Relaxed structures from a DFT study of Ag at the coincidence interface of Ru(0001) with β-Si3N4(0001)

They can include metastable forms and reference structures, such as a clean host or a free molecule. Learned potentials proposed many of the starting structures, and made any amorphous part.

A slab (AgN96Ru150Si72), relaxed in r2SCAN with the first 67 atoms held:
319
Lattice="13.5215 0 0 -6.7608 11.71 0 0 0 35.77" pbc="T T F"
N 11.282 1.07 15.294
N 2.063 1.39 15.295
N 6.953 1.432 15.294
N 4.525 4.998 15.295
N 0.169 5.326 15.295
N 8.827 5.316 15.28
N -2.257 8.893 15.28
N 2.044 9.211 15.294
N 6.948 9.215 15.28
Si 5.221 1.648 15.429
Si -1.186 2.462 15.429
Si 9.543 3.704 15.356
Si -1.563 5.524 15.421
Si 5.563 6.399 15.421
Si 2.723 7.604 15.429
Si 5.194 9.401 15.356
Si -1.219 10.318 15.356
Si -4.003 11.5 15.421
N 4.496 0.027 15.486
N -2.228 3.9 15.486
N 4.488 7.787 15.486
N 9.013 0.001 16.692
Si 10.805 0.17 16.692
Si 7.971 1.469 16.692
N 8.974 2.833 16.679
N 2.252 3.904 16.69
Si 8.375 6.158 16.708
N -4.508 7.808 16.66
Si -2.761 8.08 16.708
Si 7.904 9.185 16.708
Si 1.502 10.075 16.692
N -0.181 10.261 16.679
N 4.724 10.329 16.679
Si 1.597 2.174 16.758
N -0.166 2.264 16.848
N 4.882 2.631 16.848
Si 4.079 4.202 16.758
Si 1.082 5.337 16.758
N 2.041 6.818 16.848
N -2.109 6.414 16.856
N 6.606 6.427 16.856
N -4.501 10.583 16.856
Ru -3.128 5.488 18.645
Ru 6.313 7.772 18.645
Ru -3.189 10.163 18.645
Ru 2.24 0.791 18.666
Ru -0.457 0.888 18.69
Ru 6.22 3.066 18.69
Ru 9.002 3.11 18.708
Ru 4.955 5.45 18.666
Ru 7.588 5.405 18.734
Ru -0.438 5.472 18.666
Ru -1.716 7.775 18.734
Ru 0.995 7.76 18.69
Ru -0.434 10.147 18.708
Ru -5.877 10.243 18.734
Ru 4.95 10.166 18.708
Ru 4.944 0.763 18.763
Ru 3.578 3.05 18.85
Ru -1.814 3.144 18.763
Ru 0.849 3.183 18.85
Ru 2.329 5.48 18.85
Ru -4.508 7.808 18.815
Ru 3.627 7.806 18.763
Ru 7.614 0.785 18.866
Ru 10.392 0.82 18.866
Ru 2.272 10.108 18.866
Ag 3.607 2.986 5.497
N 4.51 0.009 6.509
N 11.259 3.91 6.498
N 4.49 7.797 6.494
N 11.256 1.062 6.695
N 6.944 1.421 6.706
N 2.092 1.48 6.681
Si 5.327 1.659 6.705
N 4.45 4.949 6.71
N 0.212 5.308 6.703
N 8.802 5.342 6.687
N -2.25 8.881 6.706
N 2.046 9.25 6.697
N 6.962 9.207 6.686
Si 2.851 0.054 6.935
Si 12.064 2.42 6.948
Si 9.553 3.946 6.932
Si -1.375 5.353 6.947
Si 5.294 6.312 6.946
Si 5.38 9.252 6.933
Si -1.449 10.255 6.949
Si 2.794 7.859 6.95
Si 10.751 0.191 8.046
Si 7.946 1.42 8.033
Si 8.296 6.206 8.04
Si -2.757 8.005 8.043
Si 7.972 9.24 8.035
N 9.009 0.006 8.073
Si 1.533 2.312 8.074
N -0.239 2.516 8.148
N 9.054 2.85 8.138
N 2.248 3.916 8.083
Si 4.011 4.076 8.125
Si 1.207 5.34 8.065
N 6.504 6.404 8.142
N -4.514 7.817 8.063
Si 1.53 10.115 8.052
N 4.691 10.248 8.136
N -4.498 10.696 8.132
N 4.718 2.47 8.182
N -2.065 6.347 8.151
N 2.293 6.759 8.156
N -0.236 10.33 8.152
N -2.255 3.905 9.547
N 4.504 7.815 9.548
N 11.294 1.003 9.565
N 1.974 1.433 9.567
N 7.006 1.464 9.568
Si 5.254 1.62 9.592
Si -1.225 2.45 9.624
Si 9.484 3.735 9.601
N 4.524 4.929 9.596
N 8.737 5.337 9.557
N 0.241 5.382 9.577
Si -1.519 5.528 9.622
Si 5.536 6.369 9.629
Si 2.727 7.647 9.628
N -2.234 8.813 9.565
N 1.98 9.239 9.569
N 7.004 9.284 9.555
Si 5.247 9.438 9.604
Si -1.224 10.264 9.608
Si -4.029 11.546 9.618
N -2.265 11.708 9.555
N 9.014 0.002 11.019
Si 10.766 0.187 11.005
Si 7.972 1.428 10.999
Si 1.533 2.295 11.015
N -0.229 2.471 11.047
N 4.741 2.469 11.044
N 9.01 2.869 11.024
N 2.254 3.905 11.019
Si 4.014 4.079 11.027
Si 1.217 5.335 11.016
Si 8.295 6.2 10.997
N -2.027 6.377 11.046
N 6.532 6.379 11.046
N 2.248 6.774 11.049
N 9.011 7.81 11.001
Si -2.757 7.993 10.999
Si 7.976 9.238 10.995
Si 1.532 10.101 11.006
N -0.231 10.276 11.03
N 4.737 10.282 11.025
N -4.518 10.679 11.04
N 11.289 1.032 12.448
N 6.985 1.456 12.449
N 8.77 5.328 12.438
N -2.241 8.839 12.441
N 2.006 9.227 12.45
N 6.985 9.258 12.437
N 4.502 0.002 12.497
N 2.008 1.422 12.454
Si 5.224 1.619 12.494
Si -1.213 2.476 12.501
Si 9.511 3.72 12.465
N -2.252 3.907 12.493
N 4.527 4.935 12.463
N 0.224 5.357 12.457
Si -1.537 5.521 12.497
Si 5.545 6.378 12.499
Si 2.745 7.622 12.502
N 4.505 7.805 12.494
Si 5.223 9.421 12.466
Si -1.219 10.285 12.468
Si -4.013 11.526 12.494
N 9.013 0.002 13.916
Si 10.775 0.182 13.882
Si 7.975 1.438 13.881
Si 1.538 2.287 13.895
N -0.219 2.465 13.941
N 4.736 2.483 13.941
N 9.019 2.868 13.892
N 2.253 3.904 13.92
Si 4.012 4.091 13.898
Si 1.209 5.332 13.896
Si 8.297 6.196 13.873
N -2.031 6.381 13.939
N 6.539 6.377 13.939
N 2.241 6.765 13.942
N -4.509 7.808 13.893
Si -2.754 7.994 13.873
Si 7.974 9.235 13.872
Si 1.527 10.095 13.883
N -0.233 10.282 13.894
N 4.732 10.273 13.893
N -4.513 10.668 13.937
Ru 0.914 1.538 20.808
Ru 3.59 1.502 20.829
Ru 6.286 1.565 20.815
Ru 11.734 1.575 20.816
Ru -0.495 3.942 20.829
Ru 4.968 3.925 20.808
Ru 7.649 3.887 20.795
Ru 10.34 3.919 20.769
Ru 0.873 6.241 20.806
Ru 9.008 6.202 20.791
Ru 3.661 6.26 20.828
Ru -3.118 8.603 20.791
Ru -0.434 8.583 20.795
Ru 2.259 8.562 20.817
Ru 4.985 8.599 20.769
Ru 7.627 8.609 20.791
Ru -1.807 10.896 20.767
Ru 6.304 10.945 20.794
Ru 8.991 1.58 20.888
Ru 2.252 3.901 20.854
Ru -1.828 6.234 20.871
Ru 6.312 6.27 20.871
Ru -4.489 10.912 20.87
Ru 0.894 10.897 20.888
Ru 3.634 10.936 20.889
Ru 2.248 0.773 22.945
Ru 0.883 3.117 22.949
Ru 3.617 3.11 22.948
Ru -0.456 5.471 22.944
Ru 2.256 5.482 22.948
Ru 4.964 5.465 22.944
Ru 7.664 5.461 22.939
Ru 10.348 5.459 22.947
Ru -1.802 7.811 22.94
Ru 6.312 7.824 22.947
Ru -3.144 10.139 22.947
Ru 7.656 10.149 22.94
Ru 4.962 0.764 22.965
Ru 7.645 0.776 22.958
Ru 10.369 0.795 22.958
Ru 13.065 0.783 22.954
Ru 6.306 3.117 22.953
Ru 9.012 3.144 22.954
Ru 11.701 3.127 22.964
Ru 0.906 7.808 22.953
Ru 3.616 7.818 22.965
Ru 9.013 7.806 22.959
Ru -0.471 10.137 22.954
Ru 2.265 10.14 22.957
Ru 4.976 10.139 22.955
Ru 0.903 1.56 25.111
Ru 3.601 1.558 25.109
Ru 6.306 1.562 25.115
Ru 9.012 1.56 25.114
Ru 11.722 1.559 25.116
Ru -0.451 3.903 25.109
Ru 2.252 3.901 25.088
Ru 4.954 3.902 25.111
Ru 7.659 3.903 25.107
Ru 10.362 3.905 25.112
Ru -1.807 6.243 25.115
Ru 0.899 6.239 25.111
Ru 3.606 6.239 25.11
Ru 6.31 6.245 25.114
Ru 9.01 6.242 25.103
Ru -3.155 8.583 25.102
Ru -0.453 8.582 25.107
Ru 2.251 8.579 25.114
Ru 4.961 8.586 25.113
Ru 7.661 8.587 25.102
Ru -4.507 10.923 25.116
Ru -1.806 10.921 25.113
Ru 0.901 10.924 25.115
Ru 3.605 10.927 25.116
Ru 6.312 10.927 25.109
Ru -0.449 0.777 27.248
Ru 2.252 0.777 27.237
Ru 4.955 0.775 27.25
Ru 7.661 0.776 27.24
Ru 10.365 0.776 27.241
Ru 0.9 3.119 27.241
Ru 3.604 3.117 27.241
Ru 6.307 3.12 27.248
Ru 9.011 3.12 27.241
Ru -0.452 5.459 27.237
Ru 2.253 5.46 27.24
Ru 4.956 5.46 27.236
Ru 7.662 5.462 27.239
Ru 10.362 5.462 27.242
Ru -1.807 7.803 27.24
Ru 0.898 7.8 27.249
Ru 6.311 7.803 27.242
Ru -3.157 10.141 27.242
Ru -0.452 10.142 27.241
Ru 2.252 10.144 27.242
Ru 4.958 10.145 27.241
Ru 7.661 10.142 27.24
Ru 11.717 3.12 27.251
Ru 3.606 7.802 27.251
Ru 9.013 7.802 27.253
Ru 0.899 1.56 29.289
Ru 3.605 1.555 29.288
Ru 6.309 1.558 29.288
Ru 9.012 1.556 29.288
Ru 11.719 1.555 29.288
Ru -0.453 3.898 29.288
Ru 2.253 3.898 29.281
Ru 4.953 3.896 29.288
Ru 7.662 3.899 29.287
Ru 10.364 3.9 29.288
Ru -1.803 6.24 29.293
Ru 0.904 6.239 29.288
Ru 3.604 6.241 29.288
Ru 6.307 6.24 29.293
Ru 9.012 6.24 29.29
Ru -3.156 8.582 29.29
Ru -0.454 8.583 29.288
Ru 2.25 8.58 29.288
Ru 4.96 8.583 29.288
Ru 7.661 8.582 29.29
Ru -4.509 10.926 29.294
Ru -1.806 10.922 29.288
Ru 0.901 10.925 29.288
Ru 3.603 10.925 29.289
Ru 6.31 10.922 29.287

A slab (AgN96Ru150Si72), relaxed in r2SCAN with the first 67 atoms held:
319
Lattice="13.5215 0 0 -6.7608 11.71 0 0 0 35.77" pbc="T T F"
N 11.282 1.07 15.294
N 2.063 1.39 15.295
N 6.953 1.432 15.294
N 4.525 4.998 15.295
N 0.169 5.326 15.295
N 8.827 5.316 15.28
N -2.257 8.893 15.28
N 2.044 9.211 15.294
N 6.948 9.215 15.28
Si 5.221 1.648 15.429
Si -1.186 2.462 15.429
Si 9.543 3.704 15.356
Si -1.563 5.524 15.421
Si 5.563 6.399 15.421
Si 2.723 7.604 15.429
Si 5.194 9.401 15.356
Si -1.219 10.318 15.356
Si -4.003 11.5 15.421
N 4.496 0.027 15.486
N -2.228 3.9 15.486
N 4.488 7.787 15.486
N 9.013 0.001 16.692
Si 10.805 0.17 16.692
Si 7.971 1.469 16.692
N 8.974 2.833 16.679
N 2.252 3.904 16.69
Si 8.375 6.158 16.708
N -4.508 7.808 16.66
Si -2.761 8.08 16.708
Si 7.904 9.185 16.708
Si 1.502 10.075 16.692
N -0.181 10.261 16.679
N 4.724 10.329 16.679
Si 1.597 2.174 16.758
N -0.166 2.264 16.848
N 4.882 2.631 16.848
Si 4.079 4.202 16.758
Si 1.082 5.337 16.758
N 2.041 6.818 16.848
N -2.109 6.414 16.856
N 6.606 6.427 16.856
N -4.501 10.583 16.856
Ru -3.128 5.488 18.645
Ru 6.313 7.772 18.645
Ru -3.189 10.163 18.645
Ru 2.24 0.791 18.666
Ru -0.457 0.888 18.69
Ru 6.22 3.066 18.69
Ru 9.002 3.11 18.708
Ru 4.955 5.45 18.666
Ru 7.588 5.405 18.734
Ru -0.438 5.472 18.666
Ru -1.716 7.775 18.734
Ru 0.995 7.76 18.69
Ru -0.434 10.147 18.708
Ru -5.877 10.243 18.734
Ru 4.95 10.166 18.708
Ru 4.944 0.763 18.763
Ru 3.578 3.05 18.85
Ru -1.814 3.144 18.763
Ru 0.849 3.183 18.85
Ru 2.329 5.48 18.85
Ru -4.508 7.808 18.815
Ru 3.627 7.806 18.763
Ru 7.614 0.785 18.866
Ru 10.392 0.82 18.866
Ru 2.272 10.108 18.866
N 4.504 0.002 6.499
N -2.253 3.906 6.499
N 4.506 7.806 6.499
N 11.256 1.064 6.699
N 2.05 1.436 6.705
N 6.972 1.413 6.699
N 4.492 4.963 6.705
N 0.216 5.314 6.705
N 8.81 5.338 6.693
N -2.267 8.867 6.693
N 2.051 9.238 6.699
N 6.976 9.219 6.693
Si 2.809 0.046 6.944
Si 5.39 1.45 6.945
Si 12.079 2.415 6.944
Si 9.57 3.949 6.933
Si -1.367 5.352 6.944
Si 5.316 6.316 6.944
Si 2.81 7.849 6.945
Si 5.393 9.256 6.933
Si -1.444 10.22 6.933
Si 10.763 0.187 8.048
Si 7.978 1.423 8.048
Si 8.298 6.202 8.045
Si -2.76 7.992 8.045
Si 7.98 9.23 8.045
Si 1.539 10.104 8.048
N 9.013 0.001 8.076
Si 1.538 2.299 8.057
N 9.059 2.851 8.139
N 2.253 3.905 8.086
Si 4.001 4.089 8.057
Si 1.219 5.327 8.057
N -4.508 7.808 8.07
N 4.698 10.247 8.139
N -0.238 10.326 8.139
N 4.696 2.439 8.154
N -0.238 2.521 8.154
N -2.063 6.343 8.15
N 6.522 6.423 8.15
N 2.3 6.753 8.154
N -4.462 10.658 8.15
N 4.506 0.001 9.552
N 11.294 1.003 9.568
N 1.979 1.429 9.575
N 7.005 1.476 9.568
Si 5.248 1.623 9.622
Si -1.221 2.451 9.622
Si 9.491 3.737 9.605
N -2.255 3.905 9.552
N 4.534 4.905 9.575
N 8.739 5.332 9.562
N 0.246 5.38 9.575
Si -1.512 5.526 9.62
Si 5.539 6.354 9.62
Si 2.731 7.639 9.622
N 4.507 7.808 9.552
N -2.227 8.808 9.562
N 1.98 9.235 9.568
N 7.007 9.283 9.562
Si 5.249 9.43 9.605
Si -1.222 10.257 9.606
Si -4.03 11.544 9.62
N 9.013 0.001 11.018
Si 10.769 0.186 11.004
Si 7.976 1.429 11.004
Si 1.534 2.293 11.013
N -0.229 2.47 11.049
N 4.736 2.473 11.049
N 9.012 2.868 11.026
N 2.252 3.905 11.024
Si 4.008 4.088 11.013
Si 1.216 5.333 11.013
Si 8.294 6.198 10.998
N -2.024 6.376 11.046
N 6.531 6.372 11.046
N 2.251 6.771 11.049
N -4.508 7.808 11.004
Si -2.754 7.99 10.998
Si 7.979 9.236 10.998
Si 1.535 10.099 11.004
N -0.229 10.277 11.026
N 4.736 10.279 11.026
N -4.51 10.675 11.046
N 11.289 1.031 12.449
N 6.984 1.457 12.449
N 8.771 5.327 12.44
N -2.239 8.838 12.44
N 2.007 9.226 12.449
N 6.986 9.258 12.44
N 4.503 0.003 12.496
N 2.009 1.422 12.458
Si 5.223 1.619 12.5
Si -1.212 2.475 12.5
Si 9.512 3.72 12.466
N -2.251 3.906 12.496
N 4.525 4.935 12.458
N 0.224 5.357 12.458
Si -1.535 5.52 12.496
Si 5.546 6.377 12.496
Si 2.747 7.62 12.5
N 4.506 7.804 12.496
Si 5.224 9.419 12.466
Si -1.218 10.284 12.466
Si -4.013 11.527 12.496
N 9.013 0.001 13.916
Si 10.776 0.182 13.882
Si 7.976 1.437 13.882
Si 1.538 2.287 13.895
N -0.219 2.464 13.943
N 4.736 2.485 13.943
N 9.019 2.868 13.893
N 2.252 3.905 13.923
Si 4.011 4.094 13.895
Si 1.209 5.333 13.895
Si 8.296 6.196 13.872
N -2.031 6.381 13.939
N 6.539 6.376 13.939
N 2.241 6.765 13.943
N -4.508 7.808 13.895
Si -2.753 7.993 13.872
Si 7.975 9.235 13.872
Si 1.528 10.094 13.882
N -0.233 10.283 13.893
N 4.732 10.273 13.893
N -4.511 10.667 13.939
Ru 0.915 1.54 20.807
Ru 3.59 1.504 20.83
Ru 6.286 1.567 20.815
Ru 11.733 1.577 20.816
Ru -0.495 3.944 20.828
Ru 4.968 3.926 20.808
Ru 7.648 3.888 20.796
Ru 10.339 3.921 20.769
Ru 0.873 6.243 20.806
Ru 9.008 6.203 20.79
Ru 3.66 6.262 20.828
Ru -3.118 8.604 20.791
Ru -0.434 8.585 20.795
Ru 2.259 8.563 20.817
Ru 4.985 8.6 20.77
Ru 7.626 8.61 20.791
Ru -1.807 10.897 20.767
Ru 6.303 10.945 20.794
Ru 8.99 1.581 20.888
Ru 2.252 3.902 20.854
Ru -1.829 6.236 20.871
Ru 6.312 6.272 20.871
Ru -4.489 10.913 20.87
Ru 0.893 10.899 20.887
Ru 3.634 10.937 20.889
Ru 2.246 0.776 22.943
Ru 0.882 3.119 22.948
Ru 3.617 3.113 22.948
Ru -0.457 5.474 22.944
Ru 2.255 5.485 22.947
Ru 4.963 5.467 22.943
Ru 7.664 5.463 22.939
Ru 10.348 5.462 22.946
Ru -1.802 7.813 22.941
Ru 6.311 7.827 22.947
Ru -3.144 10.142 22.946
Ru 7.655 10.152 22.939
Ru 4.961 0.766 22.964
Ru 7.645 0.778 22.958
Ru 10.369 0.798 22.957
Ru 13.065 0.786 22.956
Ru 6.306 3.12 22.953
Ru 9.012 3.146 22.954
Ru 11.701 3.129 22.963
Ru -4.509 7.809 22.959
Ru 0.905 7.811 22.953
Ru 3.615 7.821 22.964
Ru -0.472 10.14 22.954
Ru 2.264 10.142 22.957
Ru 4.976 10.143 22.953
Ru 0.904 1.565 25.117
Ru 3.6 1.562 25.11
Ru 6.305 1.565 25.113
Ru 9.011 1.564 25.114
Ru 11.72 1.563 25.121
Ru -0.451 3.906 25.108
Ru 2.251 3.904 25.089
Ru 4.953 3.906 25.11
Ru 7.658 3.907 25.106
Ru 10.361 3.908 25.113
Ru -1.807 6.247 25.115
Ru 0.898 6.243 25.111
Ru 3.605 6.244 25.109
Ru 6.309 6.249 25.113
Ru 9.01 6.246 25.102
Ru -3.155 8.587 25.102
Ru -0.454 8.586 25.108
Ru 2.25 8.583 25.114
Ru 4.96 8.59 25.114
Ru 7.66 8.59 25.103
Ru -4.507 10.927 25.114
Ru -1.807 10.925 25.112
Ru 0.901 10.928 25.115
Ru 3.604 10.93 25.114
Ru 6.31 10.929 25.116
Ru -0.45 0.781 27.247
Ru 2.259 0.779 27.232
Ru 7.659 0.781 27.241
Ru 10.357 0.778 27.236
Ru -1.807 3.131 27.246
Ru 0.901 3.13 27.236
Ru 3.604 3.122 27.239
Ru 6.306 3.124 27.248
Ru 9.009 3.125 27.24
Ru -0.453 5.464 27.242
Ru 2.252 5.465 27.241
Ru 4.955 5.465 27.236
Ru 7.662 5.466 27.239
Ru 10.361 5.468 27.242
Ru -1.807 7.808 27.243
Ru 6.31 7.807 27.241
Ru -5.855 10.14 27.234
Ru -3.159 10.146 27.248
Ru -0.453 10.146 27.244
Ru 2.252 10.149 27.247
Ru 4.952 10.145 27.236
Ru 4.955 0.779 27.25
Ru 0.897 7.805 27.251
Ru 3.605 7.805 27.251
Ru 9.012 7.805 27.253
Ru 0.914 1.572 29.286
Ru 3.604 1.559 29.287
Ru 6.308 1.563 29.289
Ru 9.011 1.56 29.288
Ru 11.702 1.568 29.284
Ru -0.453 3.907 29.292
Ru 2.252 3.903 29.28
Ru 4.955 3.902 29.287
Ru 7.659 3.904 29.286
Ru 10.363 3.905 29.287
Ru -1.806 6.246 29.296
Ru 0.904 6.245 29.291
Ru 3.604 6.245 29.289
Ru 6.306 6.241 29.292
Ru 9.011 6.245 29.291
Ru -3.156 8.584 29.293
Ru -0.455 8.588 29.289
Ru 2.249 8.581 29.29
Ru 4.959 8.588 29.288
Ru 7.66 8.587 29.289
Ru -4.506 10.93 29.299
Ru -1.804 10.926 29.29
Ru 0.898 10.929 29.291
Ru 3.6 10.929 29.294
Ru 6.309 10.907 29.283
Ag 13.067 0.77 31.521
